Relaxed surfaces of N3Hf2Y2F2 (R-3m)

Miller indices refer to the conventional cell with roughly a = 3.4 Å, c = 35.6 Å. A slab's termination, or an adsorbate's site, needn't be the most stable one. Unless it was free, the lattice is the bulk crystal's, which may come from another functional.

A (0001) slab (2 F, 2 Hf, 3 N and 2 Y atoms), relaxed in r2SCAN:
9
Lattice="3.3176 0 0 -1.6588 2.8731 0 0 0 25.681" pbc="T T F"
F 0 0 7.638
Y 0 1.915 8.938
N 1.659 0.958 10.307
Hf 0 0 11.55
N 0 1.915 12.841
Hf 1.659 0.958 14.131
N 0 0 15.374
Y 0 1.915 16.743
F 1.659 0.958 18.043
